Relaxed crystal structures

Pb9TiO11 (P4), relaxed in r2SCAN+rVV10:
{"group": "P4", "cell": {"a": 8.959, "c": 4.741}, "sites": [["Pb", "1a", 0, 0, 0], ["Pb", "4d", 0.1017, 0.3027, 0.5137], ["Pb", "4d", 0.1969, 0.6032, 0.0178], ["Ti", "1b", 0.5, 0.5, 0.7783], ["O", "1b", 0.5, 0.5, 0.1445], ["O", "2c", 0, 0.5, 0.7655], ["O", "4d", 0.1035, 0.8015, 0.756], ["O", "4d", 0.3024, 0.4041, 0.7497]]}

Pb4TiO6 (Cc), relaxed in r2SCAN+rVV10:
{"group": "Cc", "cell": {"a": 10.205, "b": 6.561, "c": 12.573, "beta": 106.73}, "sites": [["Pb", "4a", 0, 0.1512, 0], ["Pb", "4a", 0.0831, 0.3124, 0.306], ["Pb", "4a", 0.2277, 0.2501, 0.6429], ["Pb", "4a", 0.3443, 0.1647, 0.9645], ["Ti", "4a", 0.3605, 0.2639, 0.2268], ["O", "4a", 0.0083, 0.3672, 0.8118], ["O", "4a", 0.0654, 0.2748, 0.4817], ["O", "4a", 0.214, 0.102, 0.1724], ["O", "4a", 0.3074, 0.4178, 0.3303], ["O", "4a", 0.3852, 0.4047, 0.1051], ["O", "4a", 0.3898, 0.1168, 0.5712]]}

PbO (Pbcm), relaxed in r2SCAN+rVV10:
{"group": "Pbcm", "cell": {"a": 5.93, "b": 5.508, "c": 4.706}, "sites": [["Pb", "4d", 0.2298, 0.0109, 0.25], ["O", "4d", 0.1329, 0.407, 0.25]]}

Pb3Ti2O7 (I4/mmm), relaxed in r2SCAN+rVV10:
{"group": "I4/mmm", "cell": {"a": 3.91, "c": 20.66}, "sites": [["Pb", "2a", 0, 0, 0], ["Pb", "4e", 0, 0, 0.1861], ["Ti", "4e", 0, 0, 0.4034], ["O", "2b", 0, 0, 0.5], ["O", "4e", 0, 0, 0.3091], ["O", "8g", 0, 0.5, 0.0958]]}

Pb2O3 (P21/c), relaxed in r2SCAN+rVV10:
{"group": "P2_1/c", "cell": {"a": 7.554, "b": 5.647, "c": 7.818, "beta": 113.09}, "sites": [["Pb", "4e", 0.0887, 0.2456, 0.1173], ["Pb", "4e", 0.389, 0.7402, 0.8555], ["O", "4e", 0.0663, 0.0679, 0.3597], ["O", "4e", 0.1914, 0.5906, 0.55], ["O", "4e", 0.3698, 0.1266, 0.7665]]}

Pb3O4 (Pbam), relaxed in r2SCAN+rVV10:
{"group": "Pbam", "cell": {"a": 6.812, "b": 9.866, "c": 3.431}, "sites": [["Pb", "2a", 0, 0, 0], ["Pb", "4h", -0.0084, 0.3126, 0.5], ["O", "4g", 0.1468, 0.1938, 0], ["O", "4h", 0.1624, 0.91, 0.5]]}

PbO2 (Pa-3), relaxed in r2SCAN+rVV10:
{"group": "Pa-3", "cell": {"a": 5.349}, "sites": [["Pb", "4a", 0, 0, 0], ["O", "8c", 0.3375, 0.3375, 0.3375]]}
